Relaxed surfaces of Ru4BeSi3 (I4/mmm)

Miller indices refer to the conventional cell with roughly a = 4.1 Å, c = 11.6 Å. A slab's termination, or an adsorbate's site, needn't be the most stable one. Unless it was free, the lattice is the bulk crystal's, which may come from another functional.

A (100) slab (4 Be, 16 Ru and 12 Si atoms), relaxed in RPBE:
32
Lattice="4.1197 0 0 0 11.6202 0 0 0 20.5995" pbc="T T F"
Si 0 2.796 7.196
Ru 2.06 4.357 7.169
Ru 2.06 7.263 7.169
Si 0 8.825 7.196
Ru 2.06 1.416 7.304
Si 0 5.81 7.257
Ru 2.06 10.204 7.304
Be 0 0 7.439
Be 2.06 5.81 9.125
Si 2.06 2.983 9.179
Si 2.06 8.637 9.179
Si 2.06 0 9.291
Ru 0 4.355 9.275
Ru 0 7.265 9.275
Ru 0 1.473 9.366
Ru 0 10.147 9.366
Ru 2.06 4.337 11.234
Ru 2.06 7.283 11.234
Ru 2.06 1.455 11.325
Si 0 5.81 11.308
Ru 2.06 10.165 11.325
Si 0 2.827 11.421
Si 0 8.793 11.421
Be 0 0 11.474
Be 2.06 5.81 13.16
Si 2.06 0 13.342
Ru 0 4.394 13.295
Ru 0 7.226 13.295
Ru 0 1.453 13.431
Si 2.06 3.015 13.403
Si 2.06 8.606 13.403
Ru 0 10.167 13.431

A (100) slab with CO added as an adsorbate (8 Be, 1 C, 1 O, 32 Ru and 24 Si atoms), relaxed in RPBE with the first 32 atoms held:
66
Lattice="8.2393 0 0 0 11.6202 0 0 0 20.5995" pbc="T T F"
Si 0 2.796 5.946
Si 4.12 2.796 5.946
Ru 2.06 4.357 5.919
Ru 6.179 4.357 5.919
Ru 2.06 7.263 5.919
Ru 6.179 7.263 5.919
Si 0 8.825 5.946
Si 4.12 8.825 5.946
Si 0 5.81 6.007
Si 4.12 5.81 6.007
Ru 2.06 1.416 6.054
Ru 6.179 1.416 6.054
Ru 2.06 10.204 6.054
Ru 6.179 10.204 6.054
Be 0 0 6.189
Be 4.12 0 6.189
Si 2.06 2.983 7.929
Si 6.179 2.983 7.929
Be 2.06 5.81 7.875
Be 6.179 5.81 7.875
Si 2.06 8.637 7.929
Si 6.179 8.637 7.929
Si 2.06 0 8.041
Si 6.179 0 8.041
Ru 0 4.355 8.025
Ru 4.12 4.355 8.025
Ru 0 7.265 8.025
Ru 4.12 7.265 8.025
Ru 0 1.473 8.116
Ru 4.12 1.473 8.116
Ru 0 10.147 8.116
Ru 4.12 10.147 8.116
Ru 2.018 4.332 10.003
Ru 6.221 4.332 10.003
Si 4.119 5.811 10.049
Ru 2.062 7.274 9.984
Ru 6.177 7.274 9.984
Ru 2.063 1.449 10.071
Ru 6.176 1.449 10.071
Si 0 5.83 10.08
Ru 2.064 10.161 10.072
Ru 6.176 10.161 10.072
Be 4.12 0.003 10.22
Si 0 2.814 10.159
Si 4.119 2.823 10.168
Si 0 8.802 10.17
Si 4.12 8.789 10.168
Be 0 11.617 10.229
Be 2.033 5.806 11.937
Be 6.207 5.804 11.937
Ru 4.119 4.401 12.018
Ru 4.12 7.222 12.038
Ru 0 7.268 12.046
Si 2.057 0.003 12.092
Si 6.183 0.003 12.092
Ru -0.001 1.477 12.161
Ru 4.12 1.455 12.181
Si 2.062 3.031 12.159
Si 6.177 3.032 12.159
Ru 0.001 4.423 12.223
Si 2.073 8.607 12.154
Si 6.167 8.607 12.154
Ru 0 10.178 12.177
Ru 4.119 10.17 12.181
C 0.004 4.91 14.063
O 0.006 5.187 15.194

A (100) slab with CO added as an adsorbate (8 Be, 1 C, 1 O, 32 Ru and 24 Si atoms), relaxed in RPBE with the first 32 atoms held:
66
Lattice="8.2393 0 0 0 11.6202 0 0 0 20.5995" pbc="T T F"
Si 0 2.796 5.946
Si 4.12 2.796 5.946
Ru 2.06 4.357 5.919
Ru 6.179 4.357 5.919
Ru 2.06 7.263 5.919
Ru 6.179 7.263 5.919
Si 0 8.825 5.946
Si 4.12 8.825 5.946
Si 0 5.81 6.007
Si 4.12 5.81 6.007
Ru 2.06 1.416 6.054
Ru 6.179 1.416 6.054
Ru 2.06 10.204 6.054
Ru 6.179 10.204 6.054
Be 0 0 6.189
Be 4.12 0 6.189
Si 2.06 2.983 7.929
Si 6.179 2.983 7.929
Be 2.06 5.81 7.875
Be 6.179 5.81 7.875
Si 2.06 8.637 7.929
Si 6.179 8.637 7.929
Si 2.06 0 8.041
Si 6.179 0 8.041
Ru 0 4.355 8.025
Ru 4.12 4.355 8.025
Ru 0 7.265 8.025
Ru 4.12 7.265 8.025
Ru 0 1.473 8.116
Ru 4.12 1.473 8.116
Ru 0 10.147 8.116
Ru 4.12 10.147 8.116
Ru 2.081 4.337 9.999
Ru 6.158 4.338 9.999
Ru 2.081 7.283 9.999
Ru 6.158 7.283 9.999
Ru 2.052 1.453 10.069
Ru 6.186 1.453 10.069
Si 4.118 2.81 10.131
Si -0.001 5.81 10.053
Si 4.119 5.81 10.108
Si 4.118 8.81 10.131
Ru 2.052 10.167 10.069
Ru 6.186 10.167 10.069
Be 4.119 0 10.221
Be 8.238 0 10.219
Si 8.238 2.827 10.167
Si 8.238 8.794 10.167
Be 2.044 5.81 11.938
Be 6.193 5.81 11.935
Ru 8.238 4.39 12.029
Ru 8.238 7.23 12.029
Si 2.072 0 12.08
Si 6.166 0 12.079
Ru 4.119 4.408 12.137
Ru 4.119 7.213 12.137
Ru 8.238 1.45 12.176
Ru 4.119 1.487 12.153
Si 2.052 3.024 12.183
Si 6.186 3.025 12.183
Si 2.052 8.596 12.183
Si 6.186 8.596 12.183
Ru 4.119 10.133 12.153
Ru 8.238 10.17 12.176
C 4.09 5.81 13.666
O 4.07 5.81 14.85
